Relaxed surfaces of Ni2SiP (Pbca)

Miller indices refer to the conventional cell with roughly a = 4.9 Å, b = 13.5 Å, c = 5.9 Å. A slab's termination, or an adsorbate's site, needn't be the most stable one. Unless it was free, the lattice is the bulk crystal's, which may come from another functional.

A (001) slab (32 Ni, 16 P and 16 Si atoms), relaxed in r2SCAN:
64
Lattice="4.9442 0 0 0 13.551 0 0 0 25.0235" pbc="T T F"
P 1.357 2.503 7.218
P 1.116 9.278 7.218
Si 1.497 5.945 7.492
Si 0.975 12.72 7.492
Ni 2.431 0.74 7.943
Ni 0.041 7.515 7.943
Ni 0.025 1.061 8.449
Ni 4.891 3.707 8.393
Ni 2.36 4.175 8.424
Ni 2.447 7.836 8.449
Ni 2.525 10.482 8.393
Ni 0.112 10.951 8.424
Si 3.867 5.809 8.816
Si 3.55 12.585 8.816
P 3.346 2.353 9.172
P 4.07 9.129 9.172
Si 1.6 0.735 10.071
Si 0.872 7.511 10.071
P 1.045 4.215 10.19
P 1.428 10.991 10.19
Ni 2.427 5.937 10.722
Ni 0.045 12.713 10.722
Ni 0.022 2.325 10.778
Ni 2.45 9.1 10.778
Ni 2.47 2.515 11.279
Ni 4.887 5.785 11.342
Ni 0.003 9.29 11.279
Ni 2.529 12.561 11.342
Si 3.942 0.779 12.042
Si 3.474 7.554 12.042
P 3.354 4.35 12.147
P 4.063 11.125 12.147
P 0.881 2.426 12.876
P 1.591 9.201 12.876
Si 1.47 5.997 12.981
Si 1.002 12.772 12.981
Ni 2.415 0.99 13.682
Ni 4.942 4.261 13.744
Ni 0.057 7.766 13.682
Ni 2.475 11.036 13.744
Ni 2.494 4.451 14.245
Ni 4.922 11.226 14.245
Ni 4.899 0.838 14.301
Ni 2.517 7.614 14.301
P 3.517 2.56 14.833
P 3.9 9.336 14.833
Si 4.072 6.04 14.953
Si 3.344 12.816 14.953
P 0.874 4.422 15.851
P 1.598 11.198 15.851
Si 1.395 0.966 16.208
Si 1.078 7.742 16.208
Ni 4.832 2.6 16.599
Ni 2.419 3.069 16.63
Ni 2.498 5.715 16.575
Ni 2.584 9.376 16.599
Ni 0.053 9.844 16.63
Ni 4.919 12.49 16.575
Ni 4.903 6.036 17.081
Ni 2.513 12.811 17.081
Si 3.969 0.83 17.531
Si 3.447 7.606 17.531
P 3.829 4.273 17.805
P 3.588 11.048 17.805

A (001) slab with Cl added as an adsorbate (1 Cl, 64 Ni, 32 P and 32 Si atoms), relaxed in r2SCAN with the first 88 atoms held:
129
Lattice="9.8885 0 0 0 13.551 0 0 0 25.0235" pbc="T T F"
P 1.357 2.503 5.968
P 6.301 2.503 5.968
P 1.116 9.278 5.968
P 6.06 9.278 5.968
Si 1.497 5.945 6.242
Si 6.441 5.945 6.242
Si 0.975 12.72 6.242
Si 5.919 12.72 6.242
Ni 2.431 0.74 6.693
Ni 7.375 0.74 6.693
Ni 0.041 7.515 6.693
Ni 4.985 7.515 6.693
Ni 4.891 3.707 7.143
Ni 9.835 3.707 7.143
Ni 2.525 10.482 7.143
Ni 7.469 10.482 7.143
Ni 0.025 1.061 7.199
Ni 4.97 1.061 7.199
Ni 2.36 4.175 7.174
Ni 7.305 4.175 7.174
Ni 2.447 7.836 7.199
Ni 7.391 7.836 7.199
Ni 0.112 10.951 7.174
Ni 5.056 10.951 7.174
Si 3.867 5.809 7.566
Si 8.811 5.809 7.566
Si 3.55 12.585 7.566
Si 8.494 12.585 7.566
P 3.346 2.353 7.922
P 8.29 2.353 7.922
P 4.07 9.129 7.922
P 9.014 9.129 7.922
Si 1.6 0.735 8.821
Si 6.544 0.735 8.821
Si 0.872 7.511 8.821
Si 5.816 7.511 8.821
P 1.045 4.215 8.94
P 5.989 4.215 8.94
P 1.428 10.991 8.94
P 6.372 10.991 8.94
Ni 0.022 2.325 9.528
Ni 4.966 2.325 9.528
Ni 2.427 5.937 9.472
Ni 7.371 5.937 9.472
Ni 2.45 9.1 9.528
Ni 7.394 9.1 9.528
Ni 0.045 12.713 9.472
Ni 4.99 12.713 9.472
Ni 2.47 2.515 10.029
Ni 7.414 2.515 10.029
Ni 0.003 9.29 10.029
Ni 4.947 9.29 10.029
Ni 4.887 5.785 10.092
Ni 9.831 5.785 10.092
Ni 2.529 12.561 10.092
Ni 7.473 12.561 10.092
Si 3.942 0.779 10.792
Si 8.886 0.779 10.792
Si 3.474 7.554 10.792
Si 8.418 7.554 10.792
P 3.354 4.35 10.897
P 8.298 4.35 10.897
P 4.063 11.125 10.897
P 9.007 11.125 10.897
P 0.881 2.426 11.626
P 5.826 2.426 11.626
P 1.591 9.201 11.626
P 6.535 9.201 11.626
Si 1.47 5.997 11.731
Si 6.414 5.997 11.731
Si 1.002 12.772 11.731
Si 5.946 12.772 11.731
Ni 2.415 0.99 12.432
Ni 7.359 0.99 12.432
Ni 0.057 7.766 12.432
Ni 5.001 7.766 12.432
Ni 4.942 4.261 12.494
Ni 9.886 4.261 12.494
Ni 2.475 11.036 12.494
Ni 7.419 11.036 12.494
Ni 2.494 4.451 12.995
Ni 7.439 4.451 12.995
Ni 4.922 11.226 12.995
Ni 9.866 11.226 12.995
Ni 4.899 0.838 13.051
Ni 9.843 0.838 13.051
Ni 2.517 7.614 13.051
Ni 7.462 7.614 13.051
P 3.521 2.561 13.582
P 8.483 2.569 13.595
P 3.91 9.331 13.588
P 8.821 9.338 13.556
Si 4.04 6.037 13.711
Si 9.038 6.047 13.704
Si 3.346 12.81 13.708
Si 8.299 12.81 13.702
P 0.897 4.391 14.603
P 5.837 4.463 14.618
P 1.601 11.162 14.61
P 6.534 11.167 14.617
Si 5.92 7.763 14.852
Si 6.324 0.947 14.962
Si 1.368 0.961 14.972
Si 1.148 7.685 14.986
Ni 4.849 2.606 15.341
Ni 7.44 5.863 15.28
Ni 2.58 9.341 15.327
Ni 7.509 9.292 15.317
Ni 4.908 12.47 15.345
Ni 9.762 2.622 15.4
Ni 2.437 3.04 15.404
Ni 7.346 3.066 15.366
Ni 2.492 5.677 15.411
Ni 0.018 9.782 15.402
Ni 4.991 9.84 15.412
Ni 9.86 12.43 15.354
Ni 9.872 5.979 15.839
Ni 4.866 6.078 15.81
Ni 2.498 12.798 15.827
Ni 7.46 12.795 15.816
Si 3.936 0.844 16.242
Si 8.954 0.79 16.278
Si 8.767 7.785 16.332
Si 3.332 7.589 16.488
P 3.872 4.272 16.557
P 8.655 4.335 16.562
P 3.527 11.009 16.556
P 8.487 11.004 16.563
Cl 3.347 7.693 18.551

A (001) slab (64 Ni, 32 P and 32 Si atoms), relaxed in r2SCAN with the first 88 atoms held:
128
Lattice="9.8885 0 0 0 13.551 0 0 0 25.0235" pbc="T T F"
P 1.357 2.503 5.968
P 6.301 2.503 5.968
P 1.116 9.278 5.968
P 6.06 9.278 5.968
Si 1.497 5.945 6.242
Si 6.441 5.945 6.242
Si 0.975 12.72 6.242
Si 5.919 12.72 6.242
Ni 2.431 0.74 6.693
Ni 7.375 0.74 6.693
Ni 0.041 7.515 6.693
Ni 4.985 7.515 6.693
Ni 4.891 3.707 7.143
Ni 9.835 3.707 7.143
Ni 2.525 10.482 7.143
Ni 7.469 10.482 7.143
Ni 0.025 1.061 7.199
Ni 4.97 1.061 7.199
Ni 2.36 4.175 7.174
Ni 7.305 4.175 7.174
Ni 2.447 7.836 7.199
Ni 7.391 7.836 7.199
Ni 0.112 10.951 7.174
Ni 5.056 10.951 7.174
Si 3.867 5.809 7.566
Si 8.811 5.809 7.566
Si 3.55 12.585 7.566
Si 8.494 12.585 7.566
P 3.346 2.353 7.922
P 8.29 2.353 7.922
P 4.07 9.129 7.922
P 9.014 9.129 7.922
Si 1.6 0.735 8.821
Si 6.544 0.735 8.821
Si 0.872 7.511 8.821
Si 5.816 7.511 8.821
P 1.045 4.215 8.94
P 5.989 4.215 8.94
P 1.428 10.991 8.94
P 6.372 10.991 8.94
Ni 0.022 2.325 9.528
Ni 4.966 2.325 9.528
Ni 2.427 5.937 9.472
Ni 7.371 5.937 9.472
Ni 2.45 9.1 9.528
Ni 7.394 9.1 9.528
Ni 0.045 12.713 9.472
Ni 4.99 12.713 9.472
Ni 2.47 2.515 10.029
Ni 7.414 2.515 10.029
Ni 0.003 9.29 10.029
Ni 4.947 9.29 10.029
Ni 4.887 5.785 10.092
Ni 9.831 5.785 10.092
Ni 2.529 12.561 10.092
Ni 7.473 12.561 10.092
Si 3.942 0.779 10.792
Si 8.886 0.779 10.792
Si 3.474 7.554 10.792
Si 8.418 7.554 10.792
P 3.354 4.35 10.897
P 8.298 4.35 10.897
P 4.063 11.125 10.897
P 9.007 11.125 10.897
P 0.881 2.426 11.626
P 5.826 2.426 11.626
P 1.591 9.201 11.626
P 6.535 9.201 11.626
Si 1.47 5.997 11.731
Si 6.414 5.997 11.731
Si 1.002 12.772 11.731
Si 5.946 12.772 11.731
Ni 2.415 0.99 12.432
Ni 7.359 0.99 12.432
Ni 0.057 7.766 12.432
Ni 5.001 7.766 12.432
Ni 4.942 4.261 12.494
Ni 9.886 4.261 12.494
Ni 2.475 11.036 12.494
Ni 7.419 11.036 12.494
Ni 2.494 4.451 12.995
Ni 7.439 4.451 12.995
Ni 4.922 11.226 12.995
Ni 9.866 11.226 12.995
Ni 4.899 0.838 13.051
Ni 9.843 0.838 13.051
Ni 2.517 7.614 13.051
Ni 7.462 7.614 13.051
P 3.519 2.561 13.584
P 8.464 2.561 13.585
P 3.897 9.336 13.585
P 8.841 9.336 13.584
Si 4.072 6.041 13.703
Si 9.016 6.041 13.703
Si 3.344 12.816 13.703
Si 8.289 12.816 13.704
P 0.873 4.419 14.603
P 5.819 4.422 14.602
P 1.599 11.195 14.603
P 6.542 11.198 14.602
Si 1.396 0.964 14.954
Si 6.34 0.965 14.956
Si 1.076 7.74 14.953
Si 6.019 7.742 14.956
Ni 2.497 5.711 15.327
Ni 7.441 5.716 15.327
Ni 4.919 12.492 15.325
Ni 9.863 12.486 15.328
Ni 4.834 2.6 15.351
Ni 9.778 2.597 15.353
Ni 2.421 3.065 15.382
Ni 7.364 3.069 15.382
Ni 2.583 9.373 15.353
Ni 7.526 9.374 15.351
Ni 0.052 9.841 15.382
Ni 4.997 9.846 15.381
Ni 4.902 6.035 15.829
Ni 9.847 6.035 15.83
Ni 2.513 12.81 15.83
Ni 7.459 12.811 15.83
Si 3.961 0.835 16.284
Si 8.915 0.827 16.289
Si 3.443 7.602 16.289
Si 8.396 7.607 16.286
P 3.829 4.272 16.558
P 8.776 4.271 16.556
P 3.586 11.047 16.556
P 8.53 11.047 16.558

A (001) slab with OH added as an adsorbate (1 H, 64 Ni, 1 O, 32 P and 32 Si atoms), relaxed in r2SCAN with the first 88 atoms held:
130
Lattice="9.8885 0 0 0 13.551 0 0 0 25.0235" pbc="T T F"
P 1.357 2.503 5.968
P 6.301 2.503 5.968
P 1.116 9.278 5.968
P 6.06 9.278 5.968
Si 1.497 5.945 6.242
Si 6.441 5.945 6.242
Si 0.975 12.72 6.242
Si 5.919 12.72 6.242
Ni 2.431 0.74 6.693
Ni 7.375 0.74 6.693
Ni 0.041 7.515 6.693
Ni 4.985 7.515 6.693
Ni 4.891 3.707 7.143
Ni 9.835 3.707 7.143
Ni 2.525 10.482 7.143
Ni 7.469 10.482 7.143
Ni 0.025 1.061 7.199
Ni 4.97 1.061 7.199
Ni 2.36 4.175 7.174
Ni 7.305 4.175 7.174
Ni 2.447 7.836 7.199
Ni 7.391 7.836 7.199
Ni 0.112 10.951 7.174
Ni 5.056 10.951 7.174
Si 3.867 5.809 7.566
Si 8.811 5.809 7.566
Si 3.55 12.585 7.566
Si 8.494 12.585 7.566
P 3.346 2.353 7.922
P 8.29 2.353 7.922
P 4.07 9.129 7.922
P 9.014 9.129 7.922
Si 1.6 0.735 8.821
Si 6.544 0.735 8.821
Si 0.872 7.511 8.821
Si 5.816 7.511 8.821
P 1.045 4.215 8.94
P 5.989 4.215 8.94
P 1.428 10.991 8.94
P 6.372 10.991 8.94
Ni 0.022 2.325 9.528
Ni 4.966 2.325 9.528
Ni 2.427 5.937 9.472
Ni 7.371 5.937 9.472
Ni 2.45 9.1 9.528
Ni 7.394 9.1 9.528
Ni 0.045 12.713 9.472
Ni 4.99 12.713 9.472
Ni 2.47 2.515 10.029
Ni 7.414 2.515 10.029
Ni 0.003 9.29 10.029
Ni 4.947 9.29 10.029
Ni 4.887 5.785 10.092
Ni 9.831 5.785 10.092
Ni 2.529 12.561 10.092
Ni 7.473 12.561 10.092
Si 3.942 0.779 10.792
Si 8.886 0.779 10.792
Si 3.474 7.554 10.792
Si 8.418 7.554 10.792
P 3.354 4.35 10.897
P 8.298 4.35 10.897
P 4.063 11.125 10.897
P 9.007 11.125 10.897
P 0.881 2.426 11.626
P 5.826 2.426 11.626
P 1.591 9.201 11.626
P 6.535 9.201 11.626
Si 1.47 5.997 11.731
Si 6.414 5.997 11.731
Si 1.002 12.772 11.731
Si 5.946 12.772 11.731
Ni 2.415 0.99 12.432
Ni 7.359 0.99 12.432
Ni 0.057 7.766 12.432
Ni 5.001 7.766 12.432
Ni 4.942 4.261 12.494
Ni 9.886 4.261 12.494
Ni 2.475 11.036 12.494
Ni 7.419 11.036 12.494
Ni 2.494 4.451 12.995
Ni 7.439 4.451 12.995
Ni 4.922 11.226 12.995
Ni 9.866 11.226 12.995
Ni 4.899 0.838 13.051
Ni 9.843 0.838 13.051
Ni 2.517 7.614 13.051
Ni 7.462 7.614 13.051
P 3.501 2.554 13.576
P 8.471 2.562 13.579
P 3.898 9.333 13.593
P 8.83 9.34 13.582
Si 4.068 6.039 13.708
Si 9.016 6.039 13.703
Si 3.368 12.814 13.702
Si 8.281 12.818 13.702
P 0.887 4.415 14.606
P 5.815 4.402 14.604
P 1.605 11.191 14.604
P 6.524 11.197 14.617
Si 6.301 0.937 14.986
Si 1.397 0.973 14.963
Si 1.087 7.728 14.964
Si 6.024 7.736 14.958
Ni 4.829 2.562 15.301
Ni 9.781 2.601 15.349
Ni 2.509 5.691 15.35
Ni 7.439 5.703 15.325
Ni 9.87 12.5 15.305
Ni 7.366 3.045 15.383
Ni 2.424 3.053 15.402
Ni 2.582 9.365 15.362
Ni 7.525 9.379 15.361
Ni 0.055 9.839 15.37
Ni 4.992 9.831 15.398
Ni 4.918 12.494 15.395
Ni 4.911 6.021 15.83
Ni 9.845 6.026 15.829
Ni 2.529 12.831 15.798
Ni 7.464 12.795 15.833
Si 8.876 0.847 16.275
Si 3.459 7.595 16.282
Si 8.393 7.601 16.28
Si 4.008 0.853 16.472
P 3.89 4.222 16.554
P 8.761 4.27 16.558
P 3.566 11.059 16.551
P 8.56 11.051 16.56
O 3.974 0.937 18.108
H 4.271 1.76 18.507

A (001) slab (64 Ni, 32 P and 32 Si atoms), relaxed in HSE06+D4 with the first 88 atoms held:
128
Lattice="9.8885 0 0 0 13.551 0 0 0 25.0235" pbc="T T F"
P 1.357 2.503 5.968
P 6.301 2.503 5.968
P 1.116 9.278 5.968
P 6.06 9.278 5.968
Si 1.497 5.945 6.242
Si 6.441 5.945 6.242
Si 0.975 12.72 6.242
Si 5.919 12.72 6.242
Ni 2.431 0.74 6.693
Ni 7.375 0.74 6.693
Ni 0.041 7.515 6.693
Ni 4.985 7.515 6.693
Ni 4.891 3.707 7.143
Ni 9.835 3.707 7.143
Ni 2.525 10.482 7.143
Ni 7.469 10.482 7.143
Ni 0.025 1.061 7.199
Ni 4.97 1.061 7.199
Ni 2.36 4.175 7.174
Ni 7.305 4.175 7.174
Ni 2.447 7.836 7.199
Ni 7.391 7.836 7.199
Ni 0.112 10.951 7.174
Ni 5.056 10.951 7.174
Si 3.867 5.809 7.566
Si 8.811 5.809 7.566
Si 3.55 12.585 7.566
Si 8.494 12.585 7.566
P 3.346 2.353 7.922
P 8.29 2.353 7.922
P 4.07 9.129 7.922
P 9.014 9.129 7.922
Si 1.6 0.735 8.821
Si 6.544 0.735 8.821
Si 0.872 7.511 8.821
Si 5.816 7.511 8.821
P 1.045 4.215 8.94
P 5.989 4.215 8.94
P 1.428 10.991 8.94
P 6.372 10.991 8.94
Ni 0.022 2.325 9.528
Ni 4.966 2.325 9.528
Ni 2.427 5.937 9.472
Ni 7.371 5.937 9.472
Ni 2.45 9.1 9.528
Ni 7.394 9.1 9.528
Ni 0.045 12.713 9.472
Ni 4.99 12.713 9.472
Ni 2.47 2.515 10.029
Ni 7.414 2.515 10.029
Ni 0.003 9.29 10.029
Ni 4.947 9.29 10.029
Ni 4.887 5.785 10.092
Ni 9.831 5.785 10.092
Ni 2.529 12.561 10.092
Ni 7.473 12.561 10.092
Si 3.942 0.779 10.792
Si 8.886 0.779 10.792
Si 3.474 7.554 10.792
Si 8.418 7.554 10.792
P 3.354 4.35 10.897
P 8.298 4.35 10.897
P 4.063 11.125 10.897
P 9.007 11.125 10.897
P 0.881 2.426 11.626
P 5.826 2.426 11.626
P 1.591 9.201 11.626
P 6.535 9.201 11.626
Si 1.47 5.997 11.731
Si 6.414 5.997 11.731
Si 1.002 12.772 11.731
Si 5.946 12.772 11.731
Ni 2.415 0.99 12.432
Ni 7.359 0.99 12.432
Ni 0.057 7.766 12.432
Ni 5.001 7.766 12.432
Ni 4.942 4.261 12.494
Ni 9.886 4.261 12.494
Ni 2.475 11.036 12.494
Ni 7.419 11.036 12.494
Ni 2.494 4.451 12.995
Ni 7.439 4.451 12.995
Ni 4.922 11.226 12.995
Ni 9.866 11.226 12.995
Ni 4.899 0.838 13.051
Ni 9.843 0.838 13.051
Ni 2.517 7.614 13.051
Ni 7.462 7.614 13.051
P 3.52 2.567 13.509
P 8.464 2.567 13.509
P 3.896 9.343 13.509
P 8.841 9.343 13.509
Si 4.072 6.035 13.628
Si 9.016 6.035 13.628
Si 3.344 12.811 13.628
Si 8.288 12.811 13.628
P 0.879 4.463 14.581
P 5.823 4.463 14.581
P 1.593 11.238 14.581
P 6.538 11.238 14.581
Si 1.467 1.036 14.812
Si 6.411 1.036 14.812
Si 1.006 7.812 14.812
Si 5.95 7.812 14.812
Ni 4.873 2.619 15.232
Ni 9.818 2.619 15.232
Ni 2.513 5.74 15.241
Ni 7.457 5.74 15.241
Ni 2.543 9.394 15.232
Ni 7.487 9.394 15.232
Ni 4.904 12.515 15.241
Ni 9.848 12.515 15.241
Ni 2.456 3.121 15.305
Ni 7.401 3.121 15.305
Ni 0.016 9.897 15.305
Ni 4.96 9.897 15.305
Ni 4.917 6.114 15.754
Ni 9.861 6.114 15.754
Ni 2.5 12.89 15.754
Ni 7.444 12.89 15.754
Si 4.008 0.863 16.077
Si 8.952 0.863 16.077
Si 3.409 7.638 16.077
Si 8.353 7.638 16.077
P 3.922 4.31 16.397
P 8.866 4.31 16.397
P 3.495 11.085 16.397
P 8.439 11.085 16.397

A (001) slab with Cl added as an adsorbate (1 Cl, 64 Ni, 32 P and 32 Si atoms), relaxed in HSE06+D4 with the first 88 atoms held:
129
Lattice="9.8885 0 0 0 13.551 0 0 0 25.0235" pbc="T T F"
P 1.357 2.503 5.968
P 6.301 2.503 5.968
P 1.116 9.278 5.968
P 6.06 9.278 5.968
Si 1.497 5.945 6.242
Si 6.441 5.945 6.242
Si 0.975 12.72 6.242
Si 5.919 12.72 6.242
Ni 2.431 0.74 6.693
Ni 7.375 0.74 6.693
Ni 0.041 7.515 6.693
Ni 4.985 7.515 6.693
Ni 4.891 3.707 7.143
Ni 9.835 3.707 7.143
Ni 2.525 10.482 7.143
Ni 7.469 10.482 7.143
Ni 0.025 1.061 7.199
Ni 4.97 1.061 7.199
Ni 2.36 4.175 7.174
Ni 7.305 4.175 7.174
Ni 2.447 7.836 7.199
Ni 7.391 7.836 7.199
Ni 0.112 10.951 7.174
Ni 5.056 10.951 7.174
Si 3.867 5.809 7.566
Si 8.811 5.809 7.566
Si 3.55 12.585 7.566
Si 8.494 12.585 7.566
P 3.346 2.353 7.922
P 8.29 2.353 7.922
P 4.07 9.129 7.922
P 9.014 9.129 7.922
Si 1.6 0.735 8.821
Si 6.544 0.735 8.821
Si 0.872 7.511 8.821
Si 5.816 7.511 8.821
P 1.045 4.215 8.94
P 5.989 4.215 8.94
P 1.428 10.991 8.94
P 6.372 10.991 8.94
Ni 0.022 2.325 9.528
Ni 4.966 2.325 9.528
Ni 2.427 5.937 9.472
Ni 7.371 5.937 9.472
Ni 2.45 9.1 9.528
Ni 7.394 9.1 9.528
Ni 0.045 12.713 9.472
Ni 4.99 12.713 9.472
Ni 2.47 2.515 10.029
Ni 7.414 2.515 10.029
Ni 0.003 9.29 10.029
Ni 4.947 9.29 10.029
Ni 4.887 5.785 10.092
Ni 9.831 5.785 10.092
Ni 2.529 12.561 10.092
Ni 7.473 12.561 10.092
Si 3.942 0.779 10.792
Si 8.886 0.779 10.792
Si 3.474 7.554 10.792
Si 8.418 7.554 10.792
P 3.354 4.35 10.897
P 8.298 4.35 10.897
P 4.063 11.125 10.897
P 9.007 11.125 10.897
P 0.881 2.426 11.626
P 5.826 2.426 11.626
P 1.591 9.201 11.626
P 6.535 9.201 11.626
Si 1.47 5.997 11.731
Si 6.414 5.997 11.731
Si 1.002 12.772 11.731
Si 5.946 12.772 11.731
Ni 2.415 0.99 12.432
Ni 7.359 0.99 12.432
Ni 0.057 7.766 12.432
Ni 5.001 7.766 12.432
Ni 4.942 4.261 12.494
Ni 9.886 4.261 12.494
Ni 2.475 11.036 12.494
Ni 7.419 11.036 12.494
Ni 2.494 4.451 12.995
Ni 7.439 4.451 12.995
Ni 4.922 11.226 12.995
Ni 9.866 11.226 12.995
Ni 4.899 0.838 13.051
Ni 9.843 0.838 13.051
Ni 2.517 7.614 13.051
Ni 7.462 7.614 13.051
P 3.527 2.569 13.499
P 8.474 2.572 13.513
P 3.903 9.342 13.515
P 8.817 9.34 13.482
Si 4.052 6.04 13.65
Si 9.04 6.044 13.642
Si 3.353 12.802 13.634
Si 8.303 12.8 13.629
P 0.899 4.439 14.579
P 5.842 4.511 14.596
P 1.6 11.182 14.59
P 6.528 11.182 14.598
Si 5.874 7.803 14.73
Si 1.483 1.045 14.797
Si 6.42 1.02 14.81
Si 1.121 7.712 14.872
Ni 4.889 2.62 15.209
Ni 7.472 5.881 15.207
Ni 2.547 9.345 15.219
Ni 7.475 9.294 15.212
Ni 9.807 2.621 15.254
Ni 2.465 3.104 15.306
Ni 7.382 3.128 15.288
Ni 2.506 5.728 15.325
Ni 9.874 9.796 15.33
Ni 4.893 12.449 15.284
Ni 9.842 12.392 15.297
Ni 4.956 9.848 15.355
Ni 2.487 12.874 15.743
Ni 7.452 12.858 15.735
Ni 0.011 6.038 15.791
Ni 4.881 6.142 15.753
Si 4.034 0.838 16.012
Si 9.047 0.78 16.026
Si 8.72 7.792 16.128
Si 3.335 7.637 16.346
P 3.943 4.3 16.384
P 8.767 4.333 16.402
P 3.43 11.033 16.396
P 8.385 11.012 16.409
Cl 3.42 7.771 18.401
